Relaxed structures from a DFT study of the Al-terminated θ-CuAl2(110) / 8.2 Cl atoms per nm² / Al2-terminated θ-CuAl2(110) junction

They can include metastable forms and reference structures, such as a clean host or a free molecule. Learned potentials proposed many of the starting structures, and made any amorphous part.

The stack (Al66Cl5Cu36), relaxed in r2SCAN under constraints:
107
Lattice="8.357 0 0 -4.0471 7.3117 0 0 0 42" pbc="T T F"
Al 3.536 1.273 6.5
Al -0.599 3.71 6.5
Al 3.624 6.147 6.5
Cu 1.425 0.054 7.27
Cu -0.642 1.273 7.27
Cu 5.647 2.492 7.27
Cu 3.58 3.71 7.27
Cu 1.512 4.929 7.27
Cu -0.555 6.147 7.27
Al 5.603 0.054 8.041
Al 1.469 2.492 8.041
Al -2.666 4.929 8.041
Al 0 0 9.392
Al 2.85 0.109 9.392
Al 4.222 2.437 9.392
Al -1.285 2.546 9.392
Al 0.088 4.874 9.392
Al 2.937 4.983 9.392
Al 5.603 0.054 10.744
Al 1.469 2.492 10.744
Al -2.666 4.929 10.744
Cu 1.421 0.045 11.493
Cu -0.648 1.272 11.5
Cu 5.652 2.5 11.461
Cu 3.584 3.718 11.492
Cu 1.51 4.932 11.499
Cu -0.556 6.147 11.469
Al 3.552 1.27 12.235
Al -0.623 3.729 12.285
Al 3.622 6.143 12.348
Al 0.764 1.264 13.556
Al 6.249 1.258 13.58
Al 2.235 3.734 13.591
Al 5.014 3.77 13.59
Al -1.975 6.095 13.593
Al 0.843 6.209 13.587
Al 3.607 1.277 14.947
Al -0.607 3.72 15.083
Al 3.652 6.066 15.171
Cu -0.679 1.228 15.65
Cu 1.467 2.49 15.572
Cu 5.606 2.541 15.686
Cu 1.543 4.951 15.698
Cu -0.569 6.174 15.669
Al 1.457 0.136 16.077
Al 5.594 0.075 16.42
Al 3.475 3.559 16.438
Al -2.507 4.851 16.595
Cl 5.244 0.255 18.683
Cl 3.04 2.854 18.772
Cl -2.731 5.113 18.939
Cl -0.009 0.694 19.621
Cl 0.307 4.37 19.584
Al 6.376 0.396 20.847
Al -1.565 4.474 20.872
Al 3.413 2.259 20.954
Al 1.624 5.186 21.343
Al 1.481 0.544 21.424
Cu 5.692 2.616 21.784
Al 4.072 4.526 22.502
Al -0.068 7.097 22.496
Al -0.333 2.195 22.764
Cu 1.906 3.291 23.03
Cu -2.195 5.857 22.976
Cu -0.092 4.658 23.201
Cu 4.075 7.007 23.192
Cu 6.043 0.87 23.456
Cu 3.983 2.124 23.487
Al 1.9 0.894 24.179
Al 6.076 3.47 24.191
Al 2.012 5.763 24.156
Al 7.527 0.998 25.438
Al 0.522 3.368 25.354
Al 3.337 3.467 25.422
Al -0.826 5.797 25.365
Al 4.759 5.798 25.353
Al 4.6 0.805 25.495
Al 1.88 0.923 26.813
Al 6.105 3.379 26.815
Al 1.967 5.793 26.806
Cu 6.058 0.932 27.523
Cu 3.991 2.15 27.523
Cu 1.924 3.369 27.523
Cu -0.144 4.587 27.523
Cu -2.211 5.806 27.523
Cu 4.079 7.025 27.523
Al -0.187 2.15 28.293
Al 4.035 4.587 28.293
Al -0.1 7.025 28.293
Al 2.566 2.096 29.645
Al 5.416 2.204 29.645
Al -1.568 4.533 29.645
Al 1.281 4.642 29.645
Al 2.654 6.97 29.645
Al -2.853 7.079 29.645
Al -0.187 2.15 30.996
Al 4.035 4.587 30.996
Al -0.1 7.025 30.996
Cu 6.058 0.932 31.766
Cu 3.991 2.15 31.766
Cu 1.924 3.369 31.766
Cu -0.144 4.587 31.766
Cu -2.211 5.806 31.766
Cu 4.079 7.025 31.766
Al 1.88 0.932 32.537
Al 6.102 3.369 32.537
Al 1.968 5.806 32.537

The stack (Al68Cl5Cu37), relaxed in r2SCAN under constraints:
110
Lattice="8.357 0 0 -4.0471 7.3117 0 0 0 42" pbc="T T F"
Al 3.536 1.273 6.5
Al -0.599 3.71 6.5
Al 3.624 6.147 6.5
Cu 1.425 0.054 7.27
Cu -0.642 1.273 7.27
Cu 5.647 2.492 7.27
Cu 3.58 3.71 7.27
Cu 1.512 4.929 7.27
Cu -0.555 6.147 7.27
Al 5.603 0.054 8.041
Al 1.469 2.492 8.041
Al -2.666 4.929 8.041
Al 0 0 9.392
Al 2.85 0.109 9.392
Al 4.222 2.437 9.392
Al -1.285 2.546 9.392
Al 0.088 4.874 9.392
Al 2.937 4.983 9.392
Al 5.603 0.054 10.744
Al 1.469 2.492 10.744
Al -2.666 4.929 10.744
Cu 1.43 0.057 11.483
Cu -0.644 1.278 11.482
Cu 5.645 2.493 11.485
Cu 3.576 3.706 11.494
Cu 1.511 4.924 11.495
Cu -0.552 6.148 11.486
Al 3.543 1.267 12.291
Al -0.608 3.713 12.286
Al 3.624 6.149 12.259
Al 6.286 1.235 13.585
Al 0.768 1.318 13.561
Al 2.17 3.675 13.583
Al 4.987 3.747 13.595
Al -1.973 6.092 13.576
Al 0.869 6.181 13.596
Al 3.624 6.166 14.984
Al 3.579 1.236 15.092
Al -0.656 3.72 15.087
Cu 1.425 0.048 15.653
Cu -0.661 1.257 15.679
Cu 5.635 2.48 15.728
Cu 3.582 3.719 15.705
Cu 1.515 4.921 15.705
Cu -0.562 6.132 15.698
Al 1.452 2.467 16.153
Al 5.62 0.03 16.427
Al -2.694 4.953 16.405
Al 2.873 4.823 17.834
Cl 4.948 5.337 18.633
Cl 1.879 6.692 18.711
Cl -1.025 2.613 19.21
Cl 2.364 3.252 19.318
Cl -0.875 5.715 20.684
Al -0.909 2.265 21.311
Al 2.289 3.623 21.927
Al 4.276 7.278 22.127
Al 4.828 3.036 22.394
Al -2.378 5.361 22.414
Al 5.758 0.607 22.522
Al 0.599 5.649 22.458
Cu 0.939 1.998 23.106
Al 3.172 0.719 23.734
Al -1.122 3.208 23.88
Al 3.141 5.592 23.97
Cu 7.315 0.742 24.542
Cu 3.119 3.123 24.463
Cu 1.051 4.317 24.547
Cu -0.975 5.615 24.489
Cu -3.018 6.867 24.452
Cu 5.206 1.93 24.648
Al 5.235 4.391 25.327
Al 1.098 6.811 25.368
Al 1.039 1.94 25.54
Al 3.869 6.765 26.644
Al -1.644 6.852 26.644
Al 3.755 1.877 26.672
Al 6.632 2.003 26.691
Al -0.376 4.349 26.658
Al 2.471 4.414 26.66
Al 5.225 4.37 28.015
Al 1.076 6.808 28.026
Al 0.997 1.936 28.155
Cu 7.243 0.716 28.769
Cu 5.175 1.934 28.769
Cu 3.108 3.153 28.769
Cu 1.041 4.371 28.769
Cu -1.027 5.59 28.769
Cu -3.094 6.809 28.769
Al 3.064 0.716 29.54
Al -1.071 3.153 29.54
Al 3.152 5.59 29.54
Al 5.818 0.661 30.891
Al 0.31 0.77 30.891
Al 1.683 3.098 30.891
Al 4.533 3.207 30.891
Al -2.452 5.536 30.891
Al 0.398 5.644 30.891
Al 3.064 0.716 32.243
Al -1.071 3.153 32.243
Al 3.152 5.59 32.243
Cu 7.243 0.716 33.013
Cu 5.175 1.934 33.013
Cu 3.108 3.153 33.013
Cu 1.041 4.371 33.013
Cu -1.027 5.59 33.013
Cu -3.094 6.809 33.013
Al 0.997 1.934 33.783
Al 5.219 4.371 33.783
Al 1.084 6.809 33.783

The stack (Al66Cl5Cu36), relaxed in r2SCAN under constraints:
107
Lattice="8.357 0 0 -4.0471 7.3117 0 0 0 42" pbc="T T F"
Al 3.536 1.273 6.5
Al -0.599 3.71 6.5
Al 3.624 6.147 6.5
Cu 1.425 0.054 7.27
Cu -0.642 1.273 7.27
Cu 5.647 2.492 7.27
Cu 3.58 3.71 7.27
Cu 1.512 4.929 7.27
Cu -0.555 6.147 7.27
Al 5.603 0.054 8.041
Al 1.469 2.492 8.041
Al -2.666 4.929 8.041
Al 0 0 9.392
Al 2.85 0.109 9.392
Al 4.222 2.437 9.392
Al -1.285 2.546 9.392
Al 0.088 4.874 9.392
Al 2.937 4.983 9.392
Al 5.603 0.054 10.744
Al 1.469 2.492 10.744
Al -2.666 4.929 10.744
Cu 1.422 0.054 11.485
Cu -0.645 1.272 11.496
Cu 5.651 2.497 11.484
Cu 3.58 3.716 11.484
Cu 1.511 4.928 11.496
Cu -0.556 6.145 11.486
Al 3.537 1.277 12.255
Al -0.602 3.708 12.306
Al 3.622 6.144 12.305
Al 6.293 1.243 13.596
Al 0.777 1.322 13.588
Al 2.168 3.676 13.597
Al 4.986 3.741 13.595
Al -1.986 6.091 13.56
Al 0.861 6.197 13.588
Al 3.544 1.301 14.989
Al -0.615 3.684 15.141
Al 3.595 6.128 15.144
Cu 1.423 0.048 15.64
Cu -0.571 6.15 15.641
Cu -0.664 1.246 15.719
Cu 5.635 2.486 15.72
Cu 3.569 3.704 15.723
Cu 1.487 4.905 15.722
Al 5.554 0.055 16.408
Al 1.477 2.458 16.403
Al -2.681 4.916 16.414
Al -1.328 7.236 17.753
Cl 4.76 0.057 18.726
Cl 1.808 1.762 18.733
Cl -2.336 5.506 18.79
Cl 4.406 3.11 20.865
Cl 3.12 6.566 21.528
Al -1.3 5.908 22.348
Al 1.281 5.494 22.367
Al 2.676 3.149 22.487
Al 1.505 0.914 22.636
Al 5.76 3.675 22.649
Al 4.203 5.82 23.728
Al -0.058 3.263 23.824
Al 4.052 0.895 24.005
Cu 6.197 2.085 24.531
Cu 4.164 3.378 24.544
Cu 2.091 4.552 24.536
Cu -0.061 0.87 24.605
Cu 0.011 5.741 24.587
Cu -2.065 6.92 24.697
Al 2.148 6.969 25.276
Al 2.004 2.134 25.4
Al -2.08 4.516 25.458
Al 4.779 2.089 26.682
Al -0.739 2.16 26.677
Al 0.651 4.49 26.7
Al 3.478 4.587 26.701
Al -3.498 6.91 26.74
Al -0.601 7.046 26.726
Al 2.104 6.981 27.991
Al 2.018 2.119 28.064
Al -2.123 4.554 28.11
Cu -0.096 0.898 28.801
Cu 6.194 2.116 28.801
Cu 4.126 3.335 28.801
Cu 2.059 4.554 28.801
Cu -0.009 5.772 28.801
Cu -2.076 6.991 28.801
Al 4.082 0.898 29.572
Al -0.052 3.335 29.572
Al 4.17 5.772 29.572
Al 6.836 0.843 30.923
Al 1.329 0.952 30.923
Al 2.701 3.281 30.923
Al 5.551 3.389 30.923
Al -1.433 5.718 30.923
Al 1.416 5.827 30.923
Al 4.082 0.898 32.275
Al -0.052 3.335 32.275
Al 4.17 5.772 32.275
Cu -0.096 0.898 33.045
Cu 6.194 2.116 33.045
Cu 4.126 3.335 33.045
Cu 2.059 4.554 33.045
Cu -0.009 5.772 33.045
Cu -2.076 6.991 33.045
Al 2.015 2.116 33.815
Al -2.12 4.554 33.815
Al 2.103 6.991 33.815

The stack (Al66Cl5Cu36), relaxed in r2SCAN under constraints:
107
Lattice="8.357 0 0 -4.0471 7.3117 0 0 0 42" pbc="T T F"
Al 3.536 1.273 6.5
Al -0.599 3.71 6.5
Al 3.624 6.147 6.5
Cu 1.425 0.054 7.27
Cu -0.642 1.273 7.27
Cu 5.647 2.492 7.27
Cu 3.58 3.71 7.27
Cu 1.512 4.929 7.27
Cu -0.555 6.147 7.27
Al 5.603 0.054 8.041
Al 1.469 2.492 8.041
Al -2.666 4.929 8.041
Al 0 0 9.392
Al 2.85 0.109 9.392
Al 4.222 2.437 9.392
Al -1.285 2.546 9.392
Al 0.088 4.874 9.392
Al 2.937 4.983 9.392
Al 5.603 0.054 10.744
Al 1.469 2.492 10.744
Al -2.666 4.929 10.744
Cu 1.423 0.049 11.494
Cu -0.641 1.271 11.487
Cu 5.652 2.492 11.485
Cu 3.58 3.714 11.485
Cu 1.511 4.929 11.487
Cu -0.557 6.143 11.494
Al 3.537 1.272 12.262
Al -0.593 3.702 12.288
Al 3.614 6.148 12.289
Al 6.3 1.218 13.585
Al 0.774 1.301 13.596
Al 2.153 3.662 13.583
Al 4.993 3.737 13.567
Al -1.968 6.104 13.577
Al 0.854 6.181 13.598
Al 3.547 1.276 14.993
Al -0.56 3.65 15.087
Al 3.559 6.149 15.087
Cu 1.425 0.042 15.692
Cu -0.653 1.242 15.722
Cu 5.642 2.458 15.686
Cu 3.563 3.687 15.678
Cu 1.498 4.901 15.719
Cu -0.558 6.137 15.7
Al -2.684 4.891 16.118
Al 5.573 0.049 16.431
Al 1.492 2.457 16.413
Al -1.251 7.295 17.787
Cl 1.957 1.879 18.718
Cl 4.859 0.111 18.756
Cl -2.257 5.72 19.143
Cl 4.728 3.415 20.859
Al -2.576 5.539 21.511
Cl 0.632 3.304 21.626
Al 2.883 0.234 22.652
Al 4.236 2.415 22.826
Al -0.353 4.915 22.817
Al 4.101 6.883 22.93
Al 5.609 0.163 23.857
Al 1.539 2.55 23.9
Al -2.678 4.926 24.183
Cu -0.595 1.319 24.732
Cu 1.528 5.008 24.695
Cu 1.472 0.13 24.759
Cu 5.679 2.517 24.818
Cu 3.569 3.755 24.786
Cu -0.492 6.271 24.831
Al -0.527 3.729 25.501
Al 3.603 6.194 25.616
Al 3.577 1.342 25.657
Al 6.342 1.262 26.887
Al 0.831 1.354 26.897
Al 2.185 3.715 26.886
Al 5.03 3.806 26.892
Al -1.948 6.148 26.906
Al 0.902 6.24 26.904
Al -0.561 3.759 28.206
Al 3.578 1.303 28.31
Al 3.659 6.195 28.27
Cu 1.46 0.096 29
Cu -0.607 1.314 29
Cu 5.682 2.533 29
Cu 3.615 3.752 29
Cu 1.548 4.97 29
Cu -0.52 6.189 29
Al 5.639 0.096 29.77
Al 1.504 2.533 29.77
Al -2.631 4.97 29.77
Al 0.035 0.041 31.122
Al 2.885 0.15 31.122
Al 4.257 2.479 31.122
Al -1.25 2.587 31.122
Al 0.123 4.916 31.122
Al 2.973 5.024 31.122
Al 5.639 0.096 32.473
Al 1.504 2.533 32.473
Al -2.631 4.97 32.473
Cu 1.46 0.096 33.243
Cu -0.607 1.314 33.243
Cu 5.682 2.533 33.243
Cu 3.615 3.752 33.243
Cu 1.548 4.97 33.243
Cu -0.52 6.189 33.243
Al 3.571 1.314 34.014
Al -0.564 3.752 34.014
Al 3.659 6.189 34.014

One of the parted halves (Al31Cl3Cu18), relaxed in r2SCAN with the first 21 atoms held:
52
Lattice="8.357 0 0 -4.0471 7.3117 0 0 0 42" pbc="T T F"
Al 3.536 1.273 6.5
Al -0.599 3.71 6.5
Al 3.624 6.147 6.5
Cu 1.425 0.054 7.27
Cu -0.642 1.273 7.27
Cu 5.647 2.492 7.27
Cu 3.58 3.71 7.27
Cu 1.512 4.929 7.27
Cu -0.555 6.147 7.27
Al 5.603 0.054 8.041
Al 1.469 2.492 8.041
Al -2.666 4.929 8.041
Al 0 0 9.392
Al 2.85 0.109 9.392
Al 4.222 2.437 9.392
Al -1.285 2.546 9.392
Al 0.088 4.874 9.392
Al 2.937 4.983 9.392
Al 5.603 0.054 10.744
Al 1.469 2.492 10.744
Al -2.666 4.929 10.744
Cu 1.42 0.05 11.486
Cu -0.642 1.273 11.499
Cu 5.648 2.492 11.489
Cu 3.58 3.712 11.489
Cu 1.512 4.93 11.499
Cu -0.557 6.141 11.486
Al 3.533 1.269 12.258
Al -0.599 3.712 12.309
Al 3.625 6.149 12.31
Al 6.291 1.226 13.594
Al 0.772 1.302 13.602
Al 2.159 3.66 13.594
Al 5.004 3.765 13.568
Al -1.967 6.116 13.596
Al 0.852 6.182 13.602
Al 3.517 1.244 14.995
Al -0.583 3.727 15.153
Al 3.627 6.172 15.153
Cu 5.637 2.496 15.65
Cu 1.426 0.056 15.724
Cu -0.633 1.297 15.727
Cu 3.586 3.707 15.65
Cu 1.526 4.95 15.726
Cu -0.556 6.151 15.724
Al 5.579 0.087 16.423
Al 1.507 2.488 16.42
Al -2.661 4.939 16.434
Al 4.335 2.628 17.769
Cl 5.207 0.767 18.733
Cl 2.286 2.488 18.734
Cl 5.353 4.353 18.805

One of the parted halves (Al31Cl2Cu18), relaxed in r2SCAN with the first 21 atoms held:
51
Lattice="8.357 0 0 -4.0471 7.3117 0 0 0 42" pbc="T T F"
Al 3.536 1.273 6.5
Al -0.599 3.71 6.5
Al 3.624 6.147 6.5
Cu 1.425 0.054 7.27
Cu -0.642 1.273 7.27
Cu 5.647 2.492 7.27
Cu 3.58 3.71 7.27
Cu 1.512 4.929 7.27
Cu -0.555 6.147 7.27
Al 5.603 0.054 8.041
Al 1.469 2.492 8.041
Al -2.666 4.929 8.041
Al 0 0 9.392
Al 2.85 0.109 9.392
Al 4.222 2.437 9.392
Al -1.285 2.546 9.392
Al 0.088 4.874 9.392
Al 2.937 4.983 9.392
Al 5.603 0.054 10.744
Al 1.469 2.492 10.744
Al -2.666 4.929 10.744
Cu 1.429 0.061 11.487
Cu -0.639 1.279 11.487
Cu 5.651 2.49 11.504
Cu 3.579 3.705 11.476
Cu 1.508 4.925 11.476
Cu -0.558 6.15 11.504
Al 3.623 6.146 12.216
Al 3.529 1.283 12.295
Al -0.587 3.708 12.296
Al 6.317 1.24 13.588
Al 0.781 1.324 13.589
Al 2.163 3.669 13.577
Al 4.992 3.76 13.575
Al -1.974 6.126 13.588
Al 0.873 6.188 13.575
Al 3.621 6.142 14.894
Al 3.516 1.325 15.071
Al -0.542 3.716 15.072
Cu 1.437 0.063 15.694
Cu -0.639 1.286 15.696
Cu 5.66 2.528 15.703
Cu 3.586 3.738 15.691
Cu 1.535 4.946 15.692
Cu -0.528 6.176 15.703
Al 5.634 0.072 16.187
Al -2.664 4.963 16.187
Al 1.501 2.544 16.434
Al 0.189 0.311 17.735
Cl 1.227 2.078 18.751
Cl 3.782 6.382 19.279

One of the parted halves (Al30ClCu18), relaxed in r2SCAN with the first 21 atoms held:
49
Lattice="8.357 0 0 -4.0471 7.3117 0 0 0 42" pbc="T T F"
Al 3.536 1.273 6.5
Al -0.599 3.71 6.5
Al 3.624 6.147 6.5
Cu 1.425 0.054 7.27
Cu -0.642 1.273 7.27
Cu 5.647 2.492 7.27
Cu 3.58 3.71 7.27
Cu 1.512 4.929 7.27
Cu -0.555 6.147 7.27
Al 5.603 0.054 8.041
Al 1.469 2.492 8.041
Al -2.666 4.929 8.041
Al 0 0 9.392
Al 2.85 0.109 9.392
Al 4.222 2.437 9.392
Al -1.285 2.546 9.392
Al 0.088 4.874 9.392
Al 2.937 4.983 9.392
Al 5.603 0.054 10.744
Al 1.469 2.492 10.744
Al -2.666 4.929 10.744
Cu 1.424 0.054 11.483
Cu -0.642 1.273 11.495
Cu 5.648 2.492 11.483
Cu 3.579 3.711 11.483
Cu 1.512 4.929 11.495
Cu -0.555 6.146 11.483
Al 3.536 1.273 12.253
Al -0.611 3.717 12.293
Al 3.636 6.14 12.294
Al 6.299 1.237 13.58
Al 0.77 1.305 13.581
Al 2.166 3.673 13.58
Al 4.995 3.748 13.589
Al -1.973 6.106 13.588
Al 0.856 6.181 13.581
Al 3.534 1.27 15.009
Al -0.674 3.75 15.098
Al 3.694 6.101 15.099
Cu 1.43 0.044 15.688
Cu -0.645 1.27 15.688
Cu 5.638 2.496 15.688
Cu 3.587 3.704 15.689
Cu 1.51 4.926 15.689
Cu -0.567 6.147 15.688
Al 5.608 0.047 16.168
Al 1.46 2.492 16.168
Al -2.669 4.925 16.62
Cl -2.664 4.927 18.745

One of the parted halves (Al31Cl3Cu18), relaxed in r2SCAN with the first 21 atoms held:
52
Lattice="8.357 0 0 -4.0471 7.3117 0 0 0 42" pbc="T T F"
Al 3.536 1.273 6.5
Al -0.599 3.71 6.5
Al 3.624 6.147 6.5
Cu 1.425 0.054 7.27
Cu -0.642 1.273 7.27
Cu 5.647 2.492 7.27
Cu 3.58 3.71 7.27
Cu 1.512 4.929 7.27
Cu -0.555 6.147 7.27
Al 5.603 0.054 8.041
Al 1.469 2.492 8.041
Al -2.666 4.929 8.041
Al 0 0 9.392
Al 2.85 0.109 9.392
Al 4.222 2.437 9.392
Al -1.285 2.546 9.392
Al 0.088 4.874 9.392
Al 2.937 4.983 9.392
Al 5.603 0.054 10.744
Al 1.469 2.492 10.744
Al -2.666 4.929 10.744
Cu 1.423 0.053 11.488
Cu -0.643 1.273 11.498
Cu 5.652 2.496 11.485
Cu 3.581 3.717 11.485
Cu 1.512 4.928 11.498
Cu -0.555 6.146 11.488
Al 3.539 1.277 12.256
Al -0.601 3.709 12.307
Al 3.623 6.145 12.308
Al 6.298 1.244 13.6
Al 0.781 1.32 13.593
Al 2.172 3.675 13.6
Al 4.991 3.741 13.595
Al -1.98 6.093 13.566
Al 0.864 6.197 13.592
Al 3.553 1.301 14.991
Al -0.606 3.686 15.151
Al 3.606 6.13 15.151
Cu 1.432 0.049 15.649
Cu -0.564 6.151 15.648
Cu -0.654 1.248 15.726
Cu 5.644 2.489 15.723
Cu 3.579 3.706 15.722
Cu 1.496 4.907 15.725
Al 5.563 0.057 16.417
Al 1.491 2.458 16.416
Al -2.673 4.917 16.431
Al -1.31 7.232 17.768
Cl 4.785 0.056 18.731
Cl 1.867 1.778 18.734
Cl -2.327 5.503 18.8

One of the parted halves (Al35Cl2Cu18), relaxed in r2SCAN with the first 27 atoms held:
55
Lattice="8.357 0 0 -4.0471 7.3117 0 0 0 42" pbc="T T F"
Cu 7.539 1.12 28.961
Cu 5.472 2.338 28.961
Cu 3.405 3.557 28.961
Cu 1.337 4.775 28.961
Cu -0.73 5.994 28.961
Cu -2.798 7.213 28.961
Al 1.293 2.338 29.732
Al 5.516 4.775 29.732
Al 1.381 7.213 29.732
Al 4.047 2.284 31.083
Al 6.897 2.393 31.083
Al -0.088 4.721 31.083
Al 2.762 4.83 31.083
Al 4.135 7.158 31.083
Al -1.373 7.267 31.083
Al 1.293 2.338 32.435
Al 5.516 4.775 32.435
Al 1.381 7.213 32.435
Cu 7.539 1.12 33.205
Cu 5.472 2.338 33.205
Cu 3.405 3.557 33.205
Cu 1.337 4.775 33.205
Cu -0.73 5.994 33.205
Cu -2.798 7.213 33.205
Al 3.361 1.12 33.975
Al -0.774 3.557 33.975
Al 3.448 5.994 33.975
Cl 7.319 1.348 20.896
Cl 1.648 4.695 20.899
Al -0.05 4.942 22.573
Al 4.315 7.296 22.573
Al -1.355 7.295 22.711
Al -1.235 2.67 22.775
Al 2.901 5.16 22.778
Al 5.529 4.795 23.9
Al 1.299 2.33 24.018
Al 1.374 7.212 24.021
Cu 5.498 2.36 24.642
Cu 3.412 3.587 24.641
Cu 7.552 1.116 24.705
Cu 1.331 4.783 24.705
Cu -0.754 5.974 24.834
Cu -2.802 7.181 24.836
Al 3.384 1.158 25.436
Al -0.791 3.563 25.617
Al 3.465 5.98 25.618
Al 6.141 1.09 26.834
Al 1.99 3.537 26.834
Al 4.802 3.564 26.818
Al 0.623 1.202 26.868
Al -2.179 5.897 26.919
Al 0.713 6.075 26.868
Al 3.36 1.118 28.151
Al -0.769 3.551 28.252
Al 3.442 5.996 28.253

One of the parted halves (Al31Cl2Cu18), relaxed in r2SCAN with the first 21 atoms held:
51
Lattice="8.357 0 0 -4.0471 7.3117 0 0 0 42" pbc="T T F"
Al 3.536 1.273 6.5
Al -0.599 3.71 6.5
Al 3.624 6.147 6.5
Cu 1.425 0.054 7.27
Cu -0.642 1.273 7.27
Cu 5.647 2.492 7.27
Cu 3.58 3.71 7.27
Cu 1.512 4.929 7.27
Cu -0.555 6.147 7.27
Al 5.603 0.054 8.041
Al 1.469 2.492 8.041
Al -2.666 4.929 8.041
Al 0 0 9.392
Al 2.85 0.109 9.392
Al 4.222 2.437 9.392
Al -1.285 2.546 9.392
Al 0.088 4.874 9.392
Al 2.937 4.983 9.392
Al 5.603 0.054 10.744
Al 1.469 2.492 10.744
Al -2.666 4.929 10.744
Cu 1.421 0.048 11.488
Cu -0.639 1.271 11.504
Cu 5.652 2.495 11.476
Cu 3.581 3.716 11.476
Cu 1.509 4.931 11.504
Cu -0.559 6.141 11.487
Al 3.537 1.275 12.216
Al -0.61 3.712 12.296
Al 3.631 6.138 12.296
Al 6.288 1.232 13.575
Al 0.777 1.293 13.589
Al 2.168 3.66 13.575
Al 4.997 3.751 13.577
Al -1.978 6.096 13.589
Al 0.844 6.181 13.588
Al 3.539 1.278 14.895
Al -0.654 3.703 15.072
Al 3.646 6.095 15.073
Cu 1.415 0.045 15.696
Cu -0.668 1.244 15.704
Cu 5.626 2.473 15.691
Cu 3.575 3.682 15.692
Cu 1.501 4.892 15.703
Cu -0.557 6.133 15.694
Al 5.574 0.036 16.187
Al 1.468 2.457 16.188
Al -2.696 4.876 16.435
Al -1.378 7.105 17.735
Cl -2.418 5.338 18.751
Cl 3.402 1.021 19.281

One of the parted halves (Al35Cl3Cu18), relaxed in r2SCAN with the first 27 atoms held:
56
Lattice="8.357 0 0 -4.0471 7.3117 0 0 0 42" pbc="T T F"
Cu 7.539 1.12 28.961
Cu 5.472 2.338 28.961
Cu 3.405 3.557 28.961
Cu 1.337 4.775 28.961
Cu -0.73 5.994 28.961
Cu -2.798 7.213 28.961
Al 1.293 2.338 29.732
Al 5.516 4.775 29.732
Al 1.381 7.213 29.732
Al 4.047 2.284 31.083
Al 6.897 2.393 31.083
Al -0.088 4.721 31.083
Al 2.762 4.83 31.083
Al 4.135 7.158 31.083
Al -1.373 7.267 31.083
Al 1.293 2.338 32.435
Al 5.516 4.775 32.435
Al 1.381 7.213 32.435
Cu 7.539 1.12 33.205
Cu 5.472 2.338 33.205
Cu 3.405 3.557 33.205
Cu 1.337 4.775 33.205
Cu -0.73 5.994 33.205
Cu -2.798 7.213 33.205
Al 3.361 1.12 33.975
Al -0.774 3.557 33.975
Al 3.448 5.994 33.975
Cl 7.305 1.205 20.95
Cl 1.528 4.6 20.951
Cl 3.42 1.198 21.281
Al -1.533 6.989 22.516
Al -0.133 4.694 22.629
Al 4.141 7.104 22.624
Al -1.379 2.506 22.813
Al 2.823 4.959 22.813
Al 5.472 4.699 24.007
Al 1.215 2.376 24.178
Al 1.452 7.163 24.176
Cu 5.456 2.293 24.73
Cu 3.374 3.52 24.73
Cu -0.728 6.002 24.689
Cu -2.791 7.218 24.689
Cu 7.54 1.093 24.771
Cu 1.317 4.764 24.773
Al 3.354 1.108 25.446
Al -0.837 3.584 25.621
Al 3.502 5.952 25.621
Al 4.824 3.601 26.836
Al 6.122 1.048 26.879
Al 0.612 1.165 26.87
Al 1.962 3.501 26.879
Al -2.149 5.95 26.857
Al 0.685 6.048 26.87
Al 3.354 1.108 28.154
Al -0.764 3.554 28.251
Al 3.441 6.002 28.252

One of the parted halves (Al30ClCu18), relaxed in r2SCAN with the first 21 atoms held:
49
Lattice="8.357 0 0 -4.0471 7.3117 0 0 0 42" pbc="T T F"
Al 3.536 1.273 6.5
Al -0.599 3.71 6.5
Al 3.624 6.147 6.5
Cu 1.425 0.054 7.27
Cu -0.642 1.273 7.27
Cu 5.647 2.492 7.27
Cu 3.58 3.71 7.27
Cu 1.512 4.929 7.27
Cu -0.555 6.147 7.27
Al 5.603 0.054 8.041
Al 1.469 2.492 8.041
Al -2.666 4.929 8.041
Al 0 0 9.392
Al 2.85 0.109 9.392
Al 4.222 2.437 9.392
Al -1.285 2.546 9.392
Al 0.088 4.874 9.392
Al 2.937 4.983 9.392
Al 5.603 0.054 10.744
Al 1.469 2.492 10.744
Al -2.666 4.929 10.744
Cu 1.425 0.054 11.495
Cu -0.642 1.272 11.483
Cu 5.646 2.491 11.483
Cu 3.579 3.71 11.495
Cu 1.513 4.929 11.483
Cu -0.555 6.148 11.483
Al 3.548 1.266 12.293
Al -0.599 3.71 12.253
Al 3.611 6.154 12.293
Al 6.297 1.231 13.587
Al 0.768 1.306 13.581
Al 2.163 3.674 13.58
Al 4.992 3.742 13.581
Al -1.969 6.11 13.58
Al 0.86 6.185 13.59
Al -0.602 3.706 15.009
Al 3.606 1.225 15.099
Al 3.548 6.186 15.098
Cu 1.422 0.05 15.688
Cu -0.656 1.271 15.688
Cu 5.652 2.48 15.688
Cu 3.577 3.706 15.688
Cu 1.502 4.932 15.689
Cu -0.548 6.14 15.688
Al 1.472 2.483 16.168
Al -2.675 4.928 16.168
Al 5.6 0.05 16.62
Cl 5.604 0.055 18.746
